Relaxed structures: P42/mnm MoO2(001) on I4/mcm Nb5Si3(100)

2 cells of MoO2(001) on 1 of Nb5Si3(100), with [100] along [001]; the film is strained by +2.8% and +2.1% in the plane and −1.4% along its normal. The learned potential PET-MAD placed the film on the substrate, for up to three pairs of terminations. DFT then relaxed up to 6 Å on each side of the interface, with the rest of the substrate held and the rest of the film rigid, and the same atoms of each slab alone.

The interface (18 Mo, 30 Nb, 36 O and 18 Si atoms), relaxed in r2SCAN+rVV10:
102
Lattice="5.0515 0 0 0 10.0308 0 0 0 40.32" pbc="T T F"
Si 5.049 1.534 7.056
Si 2.522 8.493 7.053
Nb 0 4.095 7.661
Nb 2.521 5.937 7.657
Nb 2.526 0.841 8.084
Nb 0.003 9.186 8.088
Si 2.526 3.43 8.624
Si 5.046 6.596 8.62
Nb 0.004 2.236 9.594
Nb 2.523 7.793 9.594
Si 1.264 0 10.271
Si 3.789 -0.001 10.27
Nb 1.262 5.017 10.332
Nb 3.787 5.015 10.334
Nb 2.529 2.214 11.085
Nb 5.05 7.817 11.081
Si 0.003 3.367 11.972
Si 2.524 6.663 11.972
Nb 0 0.765 12.497
Nb 2.526 9.265 12.497
Nb 2.526 4.25 13.119
Nb 0 5.781 13.119
Si 2.526 1.65 13.666
Si 0 8.381 13.666
Nb 0 2.819 14.55
Nb 2.526 7.212 14.55
Nb 1.263 0 15.316
Nb 3.789 0 15.316
Si 1.263 5.015 15.316
Si 3.789 5.015 15.316
Nb 2.533 2.819 16.096
Nb 5.04 7.201 16.104
Si 0.025 1.651 16.952
Si 2.529 8.386 16.966
Nb -0.001 4.256 17.524
Nb 2.519 5.787 17.531
Nb 2.555 0.792 18.129
Nb 0.009 9.27 18.133
Si 2.558 3.384 18.702
Si 5.014 6.666 18.74
Nb 5.005 2.193 19.494
Nb 2.449 7.791 19.521
Si 1.318 0.065 20.267
Nb 1.162 4.867 20.283
Si 3.762 9.89 20.358
Nb 3.689 5.241 20.521
Nb 2.612 2.141 21.084
Nb 0.145 7.912 21.265
O 1.913 4.098 22.183
O 4.058 6.478 22.155
Mo 0.085 0.665 22.343
O 3.749 2.123 22.707
O 1.121 8.956 22.721
Mo 0.49 5.226 22.899
O 1.169 1.673 23.934
O 4.056 4.545 23.93
O 1.228 6.655 23.934
O 3.88 9.648 23.93
Mo 2.602 3.066 24.062
Mo 2.52 8.298 24.087
O 1.396 4.283 25.179
O 3.712 7.128 25.211
O 3.676 2.049 25.314
O 1.39 9.292 25.285
Mo 0.009 0.674 25.361
Mo 5.036 5.719 25.454
Mo 2.51 3.175 26.517
Mo 2.556 8.205 26.533
O 1.142 1.771 26.59
O 3.898 4.61 26.606
O 1.154 6.786 26.616
O 3.929 9.607 26.598
Mo 0.008 0.675 27.897
O 3.674 2.123 27.897
O 1.387 4.247 27.897
Mo 0.008 5.69 27.897
O 3.674 7.139 27.897
O 1.387 9.262 27.897
O 1.117 1.751 29.285
O 3.947 4.612 29.285
O 1.117 6.766 29.285
O 3.947 9.627 29.285
Mo 2.534 3.183 29.456
Mo 2.534 8.199 29.456
Mo 0.009 0.673 30.641
Mo 0.009 5.688 30.641
O 3.649 2.082 30.662
O 1.411 4.28 30.663
O 3.649 7.097 30.662
O 1.411 9.295 30.663
O 1.13 1.786 31.949
O 1.13 6.802 31.949
Mo 2.537 3.181 31.964
O 3.936 4.577 31.95
Mo 2.537 8.196 31.964
O 3.936 9.593 31.95
Mo 0.007 0.675 33.063
Mo 0.007 5.691 33.063
O 3.745 1.988 33.293
O 1.321 4.387 33.297
O 3.745 7.003 33.293
O 1.321 9.403 33.297

The slab of I4/mcm Nb5Si3(100) alone (30 Nb and 18 Si atoms), relaxed in r2SCAN+rVV10:
48
Lattice="5.0515 0 0 0 10.0308 0 0 0 26.88" pbc="T T F"
Si 5.049 1.534 6.521
Si 2.522 8.493 6.518
Nb 0 4.095 7.125
Nb 2.521 5.937 7.122
Nb 2.526 0.841 7.548
Nb 0.003 9.186 7.552
Si 2.526 3.43 8.088
Si 5.046 6.596 8.085
Nb 0.004 2.236 9.059
Nb 2.523 7.793 9.059
Si 1.264 0 9.736
Si 3.789 -0.001 9.735
Nb 1.262 5.017 9.796
Nb 3.787 5.015 9.799
Nb 2.529 2.214 10.55
Nb 5.05 7.817 10.546
Si 0.003 3.367 11.436
Si 2.524 6.663 11.437
Nb 0 0.765 11.962
Nb 2.526 9.265 11.962
Nb 2.526 4.25 12.584
Nb 0 5.781 12.584
Si 2.526 1.65 13.13
Si 0 8.381 13.13
Nb 0 2.819 14.015
Nb 2.526 7.212 14.015
Nb 1.263 0 14.78
Nb 3.789 0 14.78
Si 1.263 5.015 14.78
Si 3.789 5.015 14.78
Nb 2.526 2.81 15.536
Nb 0 7.221 15.536
Si 0 1.65 16.464
Si 2.526 8.381 16.464
Nb 0 4.263 16.962
Nb 2.526 5.768 16.963
Nb 2.526 0.755 17.655
Nb 0.001 9.276 17.655
Si 2.526 3.359 18.087
Si 0 6.671 18.087
Nb 0 2.187 19.055
Nb 2.526 7.843 19.055
Nb 1.263 5.015 19.686
Nb 3.788 5.015 19.686
Si 1.264 0 19.939
Si 3.79 0 19.938
Nb 2.527 2.288 20.391
Nb 0.002 7.742 20.39

The strained slab of P42/mnm MoO2(001) alone (18 Mo and 36 O atoms), relaxed in r2SCAN+rVV10:
54
Lattice="5.0515 0 0 0 10.0308 0 0 0 25.6" pbc="T T F"
O 4.692 5.781 6.844
O 1.603 3.785 7.791
O 3.73 1.748 8.107
O 1.301 9.11 8.121
Mo 5.03 0.427 8.238
Mo 0.382 5.042 8.171
O 1.17 6.449 9.213
O 4.032 4.321 9.255
O 3.871 9.33 9.306
O 1.127 1.508 9.359
Mo 2.564 2.865 9.386
Mo 2.385 8.064 9.453
O 1.38 4.052 10.597
O 3.636 6.859 10.568
Mo 5.005 0.461 10.747
O 3.639 1.826 10.679
O 1.352 9.056 10.694
Mo 4.994 5.485 10.804
Mo 2.484 2.95 11.888
Mo 2.515 7.955 11.927
O 1.093 1.532 11.982
O 3.869 4.38 11.981
O 1.101 6.55 11.994
O 3.895 9.374 11.986
Mo 5.027 0.432 13.307
O 3.642 1.881 13.307
O 1.355 4.005 13.306
Mo 5.027 5.448 13.307
O 3.642 6.896 13.307
O 1.355 9.02 13.306
O 1.085 1.509 14.695
O 3.914 4.369 14.695
O 1.085 6.524 14.695
O 3.914 9.385 14.695
Mo 2.501 2.941 14.865
Mo 2.501 7.957 14.865
Mo 5.028 0.43 16.051
O 3.617 1.839 16.072
O 1.379 4.038 16.073
Mo 5.028 5.446 16.051
O 3.617 6.855 16.072
O 1.379 9.053 16.073
O 1.098 1.544 17.359
Mo 2.504 2.939 17.374
O 3.904 4.335 17.36
O 1.098 6.559 17.359
Mo 2.504 7.954 17.374
O 3.904 9.351 17.36
Mo 5.026 0.433 18.473
Mo 5.026 5.448 18.473
O 3.713 1.746 18.703
O 1.288 4.145 18.706
O 3.713 6.761 18.703
O 1.288 9.16 18.706

The interface (18 Mo, 30 Nb, 36 O and 18 Si atoms), relaxed in r2SCAN+rVV10:
102
Lattice="5.0515 0 0 0 10.0308 0 0 0 40.32" pbc="T T F"
Nb 2.522 0.714 6.864
Nb 0 9.311 6.861
Si 2.522 3.23 7.305
Si 5.045 6.802 7.306
Nb 0.002 2.168 8.075
Nb 2.523 7.868 8.072
Nb 1.263 5.018 8.843
Nb 3.789 5.014 8.847
Si 1.263 0.001 8.954
Si 3.789 0 8.953
Nb 2.529 2.169 9.731
Nb 0 7.864 9.731
Si 0.003 3.369 10.512
Si 2.525 6.664 10.51
Nb 0.001 0.781 11.107
Nb 2.528 9.252 11.106
Nb 2.526 4.253 11.698
Nb 0 5.782 11.7
Si 2.526 1.65 12.257
Si 0 8.381 12.257
Nb 0 2.819 13.142
Nb 2.526 7.212 13.142
Nb 1.263 0 13.908
Nb 3.789 0 13.908
Si 1.263 5.015 13.908
Si 3.789 5.015 13.908
Nb 2.526 2.819 14.673
Nb 0 7.212 14.673
Si 0 1.65 15.558
Si 2.526 8.381 15.558
Nb 0.001 4.259 16.12
Nb 2.527 5.775 16.12
Nb 2.53 0.777 16.71
Nb 5.046 9.256 16.713
Si 2.52 3.378 17.307
Si 0.011 6.659 17.311
Nb 5.047 2.166 18.11
Nb 2.532 7.869 18.112
Si 1.262 0 18.879
Si 3.789 0.002 18.895
Nb 1.268 5.019 18.964
Nb 3.792 5.018 18.96
Nb 2.538 2.187 19.745
Nb 5.036 7.848 19.766
Si 0.008 3.285 20.523
Si 2.534 6.752 20.53
Nb 0.024 0.765 21.076
Nb 2.511 9.271 21.072
Mo 3.657 2.674 22.837
O 2.413 3.956 22.835
O 0.226 6.129 22.845
Mo 4.04 7.413 22.803
O 0.053 1.045 22.938
O 2.571 9.015 22.937
O 4.944 3.631 24.029
O 2.761 6.449 24.033
O 2.662 1.485 24.091
O 5.01 8.587 24.101
Mo 1.315 0.02 24.236
Mo 1.325 5.046 24.163
O 2.454 3.94 25.431
O 0.185 6.14 25.431
O 0.17 1.123 25.452
Mo 3.843 2.536 25.458
Mo 3.843 7.542 25.487
O 2.465 8.952 25.455
Mo 1.321 0.026 26.694
O 4.972 3.612 26.742
Mo 1.316 5.036 26.671
O 2.712 6.462 26.749
O 2.721 1.459 26.751
O 4.971 8.627 26.758
O 0.174 1.087 28.07
Mo 3.846 2.531 28.071
O 2.461 3.979 28.071
O 0.174 6.103 28.07
Mo 3.846 7.546 28.071
O 2.461 8.995 28.071
O 2.733 1.452 29.459
O 4.956 3.607 29.459
O 2.733 6.467 29.459
O 4.956 8.622 29.459
Mo 1.321 0.024 29.629
Mo 1.321 5.039 29.629
O 0.198 1.12 30.837
Mo 3.847 2.528 30.814
O 2.436 3.937 30.836
O 0.198 6.136 30.837
Mo 3.847 7.544 30.814
O 2.436 8.953 30.836
Mo 1.324 0.021 32.137
O 2.723 1.418 32.124
O 4.969 3.642 32.123
Mo 1.324 5.037 32.137
O 2.723 6.433 32.124
O 4.969 8.658 32.123
Mo 3.845 2.531 33.236
Mo 3.845 7.546 33.236
O 0.108 1.228 33.47
O 2.532 3.844 33.467
O 0.108 6.243 33.47
O 2.532 8.859 33.467

The slab of I4/mcm Nb5Si3(100) alone (30 Nb and 18 Si atoms), relaxed in r2SCAN+rVV10:
48
Lattice="5.0515 0 0 0 10.0308 0 0 0 28" pbc="T T F"
Nb 2.522 0.714 6.958
Nb 0 9.311 6.955
Si 2.522 3.23 7.399
Si 5.045 6.802 7.4
Nb 0.002 2.168 8.169
Nb 2.523 7.868 8.167
Nb 1.263 5.018 8.937
Nb 3.789 5.014 8.941
Si 1.263 0.001 9.049
Si 3.789 0 9.047
Nb 2.529 2.169 9.826
Nb 0 7.864 9.825
Si 0.003 3.369 10.606
Si 2.525 6.664 10.605
Nb 0.001 0.781 11.202
Nb 2.528 9.252 11.201
Nb 2.526 4.253 11.793
Nb 0 5.782 11.794
Si 2.526 1.65 12.352
Si 0 8.381 12.352
Nb 0 2.819 13.237
Nb 2.526 7.212 13.237
Nb 1.263 0 14.002
Nb 3.789 0 14.002
Si 1.263 5.015 14.002
Si 3.789 5.015 14.002
Nb 2.526 2.819 14.768
Nb 0 7.212 14.768
Si 0 1.65 15.652
Si 2.526 8.381 15.652
Nb 0 4.261 16.227
Nb 2.526 5.77 16.227
Nb 2.526 0.778 16.815
Nb 0 9.253 16.815
Si 2.526 3.365 17.413
Si 0 6.666 17.413
Nb 0 2.152 18.188
Nb 2.526 7.878 18.188
Si 1.263 0 18.988
Si 3.789 0 18.988
Nb 1.263 5.015 19.081
Nb 3.789 5.015 19.082
Nb 2.526 2.184 19.859
Nb 0 7.847 19.859
Si 0.001 3.241 20.605
Si 2.526 6.789 20.605
Nb 0 0.75 21.071
Nb 2.526 9.28 21.071

The interface (18 Mo, 30 Nb, 36 O and 18 Si atoms), relaxed in r2SCAN+rVV10:
102
Lattice="5.0515 0 0 0 10.0308 0 0 0 40.32" pbc="T T F"
Nb 0.005 2.696 7.198
Nb 2.531 7.335 7.197
Si 1.268 5.016 7.623
Si 3.795 5.016 7.625
Nb 3.789 0.007 7.847
Nb 1.26 10.026 7.848
Nb 2.533 2.828 8.535
Nb 0.007 7.205 8.536
Si 0 1.646 9.478
Si 2.53 8.387 9.477
Nb 0.005 4.263 9.922
Nb 2.53 5.771 9.92
Nb 2.525 0.768 10.613
Nb 5.05 9.267 10.613
Si 2.525 3.377 11.123
Si 5.05 6.655 11.124
Nb 0 2.197 12.021
Nb 2.526 7.834 12.021
Si 1.263 0 12.786
Si 3.789 0 12.786
Nb 1.263 5.015 12.786
Nb 3.789 5.015 12.786
Nb 2.526 2.197 13.552
Nb 0 7.834 13.552
Si 0 3.365 14.437
Si 2.526 6.666 14.437
Nb 0 0.765 14.983
Nb 2.526 9.265 14.983
Nb 2.526 4.25 15.605
Nb 0 5.781 15.605
Si 2.521 1.67 16.142
Si 5.049 8.374 16.104
Nb 0 2.837 17.036
Nb 2.519 7.166 17.013
Nb 1.259 10.021 17.726
Nb 3.791 10.023 17.725
Si 1.264 4.997 17.883
Si 3.779 5.001 17.91
Nb 5.034 7.247 18.456
Nb 2.546 2.782 18.596
Si 2.602 8.448 19.433
Si 4.978 1.556 19.465
Nb 2.464 6.015 20.249
Nb 0.043 4.033 20.275
Nb 2.448 0.805 20.503
Nb 0.062 9.177 20.487
Si 5.015 6.504 20.844
Si 2.572 3.422 21.116
O 2.431 2.024 22.225
O 0.261 3.758 22.408
Mo 3.786 5.157 22.373
O 2.276 6.537 22.363
O 0.176 8.705 22.479
Mo 3.907 0.133 22.604
O 4.955 1.313 23.697
O 2.706 9.16 23.651
Mo 1.3 2.808 23.896
O 2.718 4.151 23.92
O 4.884 6.256 23.891
Mo 1.228 7.604 23.865
O 2.434 1.608 25.081
O 0.153 3.812 25.135
O 2.42 6.596 25.115
O 0.152 8.81 25.1
Mo 3.822 0.204 25.296
Mo 3.811 5.211 25.281
Mo 1.308 2.707 26.379
Mo 1.282 7.707 26.357
O 2.676 9.132 26.444
O 4.96 1.282 26.455
O 2.671 4.101 26.494
O 4.964 6.314 26.488
Mo 3.821 0.189 27.76
O 2.435 1.638 27.76
O 0.149 3.761 27.759
Mo 3.821 5.205 27.76
O 2.435 6.653 27.76
O 0.149 8.777 27.759
O 4.93 1.265 29.147
O 2.708 4.126 29.148
O 4.93 6.281 29.147
O 2.708 9.142 29.148
Mo 1.295 2.698 29.318
Mo 1.295 7.713 29.318
Mo 3.821 0.187 30.503
O 2.411 1.596 30.525
O 0.172 3.795 30.526
Mo 3.821 5.203 30.503
O 2.411 6.612 30.525
O 0.172 8.81 30.526
O 4.943 1.301 31.812
Mo 1.298 2.696 31.826
O 2.697 4.092 31.813
O 4.943 6.316 31.812
Mo 1.298 7.711 31.826
O 2.697 9.108 31.813
Mo 3.82 0.19 32.925
Mo 3.82 5.205 32.925
O 2.506 1.503 33.156
O 0.082 3.902 33.159
O 2.506 6.518 33.156
O 0.082 8.917 33.159

The slab of I4/mcm Nb5Si3(100) alone (30 Nb and 18 Si atoms), relaxed in r2SCAN+rVV10:
48
Lattice="5.0515 0 0 0 10.0308 0 0 0 26.88" pbc="T T F"
Nb 0.005 2.696 6.516
Nb 2.531 7.335 6.515
Si 1.268 5.016 6.941
Si 3.795 5.016 6.943
Nb 3.789 0.007 7.165
Nb 1.26 10.026 7.166
Nb 2.533 2.828 7.853
Nb 0.007 7.205 7.854
Si 0 1.646 8.797
Si 2.53 8.387 8.795
Nb 0.005 4.263 9.24
Nb 2.53 5.771 9.238
Nb 2.525 0.768 9.931
Nb 5.05 9.267 9.931
Si 2.525 3.377 10.441
Si 5.05 6.655 10.442
Nb 0 2.197 11.339
Nb 2.526 7.834 11.339
Si 1.263 0 12.105
Si 3.789 0 12.105
Nb 1.263 5.015 12.105
Nb 3.789 5.015 12.105
Nb 2.526 2.197 12.87
Nb 0 7.834 12.87
Si 0 3.365 13.755
Si 2.526 6.666 13.755
Nb 0 0.765 14.301
Nb 2.526 9.265 14.301
Nb 2.526 4.25 14.923
Nb 0 5.781 14.923
Si 2.526 1.656 15.447
Si 0 8.375 15.448
Nb 0 2.832 16.341
Nb 2.526 7.199 16.341
Nb 1.263 0 17.071
Nb 3.789 0 17.071
Si 1.263 5.015 17.184
Si 3.789 5.015 17.184
Nb 2.526 2.769 17.863
Nb 0 7.262 17.863
Si 0 1.584 18.78
Si 2.526 8.447 18.78
Nb 0 4.198 19.395
Nb 2.526 5.833 19.395
Nb 2.525 0.912 19.753
Nb 0 9.119 19.753
Si 2.526 3.481 20.432
Si 0 6.55 20.431
